Relaxed crystal structures

Fe2ReO6 (P42/mnm), relaxed in r2SCAN:
{"group": "P4_2/mnm", "cell": {"a": 4.573, "c": 9.035}, "sites": [["Fe", "4e", 0, 0, 0.3296], ["Re", "2a", 0, 0, 0], ["O", "4f", 0.2879, 0.2879, 0], ["O", "8j", 0.3021, 0.3021, 0.3398]]}

Ga2ReO6 (P42/mnm), relaxed in r2SCAN:
{"group": "P4_2/mnm", "cell": {"a": 4.515, "c": 9.05}, "sites": [["Ga", "4e", 0, 0, 0.3336], ["Re", "2a", 0, 0, 0], ["O", "4f", 0.295, 0.295, 0], ["O", "8j", 0.3053, 0.3053, 0.3373]]}

Co2ReO6 (P42/mnm), relaxed in r2SCAN:
{"group": "P4_2/mnm", "cell": {"a": 4.404, "c": 8.715}, "sites": [["Co", "4e", 0, 0, 0.3336], ["Re", "2a", 0, 0, 0], ["O", "4f", 0.3057, 0.3057, 0], ["O", "8j", 0.3028, 0.3028, 0.3335]]}

NiRe2O6 (P42/mnm), relaxed in r2SCAN:
{"group": "P4_2/mnm", "cell": {"a": 4.694, "c": 8.389}, "sites": [["Re", "4e", 0, 0, 0.3466], ["Ni", "2a", 0, 0, 0], ["O", "4f", 0.2808, 0.2808, 0], ["O", "8j", 0.2887, 0.2887, 0.3258]]}

FeRe2O6 (P42/mnm), relaxed in r2SCAN:
{"group": "P4_2/mnm", "cell": {"a": 4.724, "c": 8.501}, "sites": [["Re", "4e", 0, 0, 0.345], ["Fe", "2a", 0, 0, 0], ["O", "4f", 0.2836, 0.2836, 0], ["O", "8j", 0.2918, 0.2918, 0.3266]]}

CrRe2O6 (P42/mnm), relaxed in r2SCAN:
{"group": "P4_2/mnm", "cell": {"a": 4.703, "c": 8.475}, "sites": [["Re", "4e", 0, 0, 0.3458], ["Cr", "2a", 0, 0, 0], ["O", "4f", 0.2809, 0.2809, 0], ["O", "8j", 0.298, 0.298, 0.3301]]}
